Relaxed surfaces of Y2C3N6 (R-3c)

Miller indices refer to the conventional cell with roughly a = 6.5 Å, c = 29.9 Å. A slab's termination, or an adsorbate's site, needn't be the most stable one. Unless it was free, the lattice is the bulk crystal's, which may come from another functional.

A (01-12) slab (12 C, 24 N and 8 Y atoms), relaxed in r2SCAN+rVV10:
44
Lattice="6.4121 0 0 0 10.5932 0 0 0 24.7136" pbc="T T F"
N 5.83 3.125 7.798
N 3.788 8.421 7.798
C 5.467 4.165 8.282
C 4.151 9.462 8.282
N 5.108 5.24 8.804
N 4.511 10.537 8.804
Y 6.327 1.285 8.976
Y 3.291 6.581 8.976
C 1.903 3.627 9.718
N 1.873 4.85 9.676
C 1.303 8.924 9.718
N 1.334 10.146 9.676
N 1.886 2.406 9.759
N 1.32 7.703 9.759
Y 3.199 0.688 10.614
Y 0.008 5.984 10.614
N 5.152 1.972 10.806
N 4.466 7.269 10.806
C 5.482 3.016 11.36
C 4.136 8.312 11.36
N 5.831 4.058 11.883
N 3.787 9.355 11.883
N 2.625 1.238 12.831
N 0.581 6.535 12.831
C 2.276 2.281 13.354
C 0.93 7.577 13.354
N 1.946 3.324 13.907
N 1.26 8.621 13.907
Y 6.405 4.609 14.1
Y 3.214 9.905 14.1
N 5.079 0.447 15.038
C 5.109 1.669 14.996
N 5.092 2.89 14.954
N 4.54 5.743 15.038
C 4.509 6.966 14.996
N 4.526 8.187 14.954
Y 3.121 4.012 15.737
Y 0.085 9.308 15.737
N 1.902 0.056 15.91
N 1.305 5.353 15.91
C 2.261 1.131 16.431
C 0.945 6.428 16.431
N 2.624 2.172 16.916
N 0.582 7.468 16.916

A (11-20) slab (24 C, 48 N and 16 Y atoms), relaxed in r2SCAN+rVV10:
88
Lattice="10.5932 0 0 -3.8813 10.4058 0 0 0 27.6024" pbc="T T F"
N 0.955 7.694 7.676
C -0.263 7.804 7.668
N -1.48 7.915 7.676
N 3.369 1.736 7.926
N -0.013 3.466 7.926
C 2.367 1.138 8.222
C 0.989 4.065 8.222
N 1.318 0.548 8.551
N 2.038 4.655 8.551
Y 2.442 6.86 8.974
Y -2.967 8.748 8.974
Y -0.592 1.681 9.114
Y 3.948 3.522 9.114
N 4.651 5.78 9.195
N 5.417 9.829 9.195
C 5.625 6.333 9.698
C 4.443 9.276 9.698
N 6.591 6.914 10.176
N 3.477 8.695 10.176
C 6.975 2.601 10.339
N 8.197 2.545 10.355
N 5.752 2.658 10.355
N 0.462 2.483 11.016
C 1.678 2.601 11.029
N 2.894 2.719 11.016
N 1.327 6.838 10.977
N -1.852 8.771 10.977
C 0.295 6.26 11.287
C -0.82 9.349 11.287
N -0.742 5.709 11.62
N 0.217 9.9 11.62
Y 4.611 1.685 12.218
Y -1.255 3.518 12.218
Y 7.865 6.928 12.161
Y 2.203 8.681 12.161
N 6.564 0.475 12.768
N 7.385 4.728 12.768
C 7.574 1.054 13.138
C 6.375 4.149 13.138
N 8.571 1.667 13.486
N 5.378 3.536 13.486
C 5.034 7.804 13.549
N 3.812 7.762 13.565
N 6.256 7.847 13.565
N -1.485 7.762 14.037
N 0.959 7.847 14.037
N 3.274 1.667 14.116
N 0.082 3.536 14.116
C -0.263 7.804 14.053
C 2.277 1.054 14.464
C 1.079 4.149 14.464
N 1.267 0.475 14.835
N 2.089 4.728 14.835
Y 9.907 1.685 15.384
Y 4.042 3.518 15.384
Y 2.569 6.928 15.441
Y -3.094 8.681 15.441
N 4.554 5.709 15.982
N 5.514 9.9 15.982
C 5.591 6.26 16.315
C 4.477 9.349 16.315
N 5.759 2.483 16.586
C 6.975 2.601 16.573
N 8.191 2.719 16.586
N 6.624 6.838 16.626
N 3.444 8.771 16.626
N 2.9 2.545 17.248
N 0.456 2.658 17.248
C 1.678 2.601 17.264
N 1.295 6.914 17.426
N -1.82 8.695 17.426
C 0.329 6.333 17.904
C -0.854 9.276 17.904
N -0.646 5.78 18.407
N 0.12 9.829 18.407
Y 4.705 1.681 18.488
Y 9.244 3.522 18.488
Y 7.738 6.86 18.628
Y 2.329 8.748 18.628
N 6.615 0.548 19.051
N 7.334 4.655 19.051
C 7.663 1.138 19.381
C 6.286 4.065 19.381
N 8.666 1.736 19.677
N 5.283 3.466 19.677
N 6.252 7.694 19.927
C 5.034 7.804 19.934
N 3.816 7.915 19.927

A (01-12) slab (18 C, 36 N and 12 Y atoms), relaxed in r2SCAN+rVV10 with the first 26 atoms held:
66
Lattice="6.4121 0 0 0 10.5932 0 0 0 29.9165" pbc="T T F"
N 5.831 4.064 11.861
N 3.787 9.36 11.861
N 2.625 1.233 12.853
N 0.581 6.529 12.853
C 2.265 2.248 13.43
C 0.942 7.544 13.43
N 1.923 3.251 14.039
N 1.283 8.548 14.039
Y 0 4.566 14.06
Y 3.206 9.862 14.06
N 5.07 0.456 14.935
N 4.548 5.753 14.935
C 5.089 1.678 14.958
N 5.07 2.9 14.981
C 4.529 6.975 14.958
N 4.548 8.196 14.981
N 1.923 0.105 15.878
Y 3.206 4.087 15.857
N 1.283 5.401 15.878
Y 0 9.384 15.857
C 2.265 1.108 16.486
C 0.942 6.405 16.486
N 2.625 2.123 17.064
N 0.581 7.42 17.064
N 3.787 4.589 18.056
N 5.831 9.885 18.056
N 5.838 3.142 7.792
N 3.78 8.439 7.792
C 5.485 4.186 8.278
C 4.133 9.482 8.278
N 5.134 5.262 8.802
N 4.484 10.559 8.802
Y 6.312 1.292 8.964
Y 3.307 6.589 8.964
C 1.898 3.641 9.719
N 1.888 4.864 9.678
C 1.308 8.937 9.719
N 1.318 10.16 9.678
N 1.863 2.42 9.763
N 1.343 7.717 9.763
Y 3.177 0.711 10.625
Y 0.029 6.007 10.625
N 5.136 1.981 10.793
N 4.482 7.277 10.793
C 5.474 3.023 11.34
C 4.144 8.319 11.34
C 5.474 0.333 18.576
C 4.144 5.63 18.576
N 5.136 1.375 19.123
N 4.482 6.672 19.123
Y 3.177 2.645 19.291
Y 0.029 7.942 19.291
N 1.863 0.936 20.154
N 1.318 3.789 20.238
C 1.308 5.012 20.197
N 1.343 6.232 20.154
N 1.888 9.085 20.238
C 1.898 10.309 20.197
Y 6.312 2.064 20.953
Y 3.307 7.36 20.953
N 4.484 3.391 21.115
N 5.134 8.687 21.115
C 4.133 4.467 21.639
C 5.485 9.763 21.639
N 5.838 0.214 22.125
N 3.78 5.511 22.125
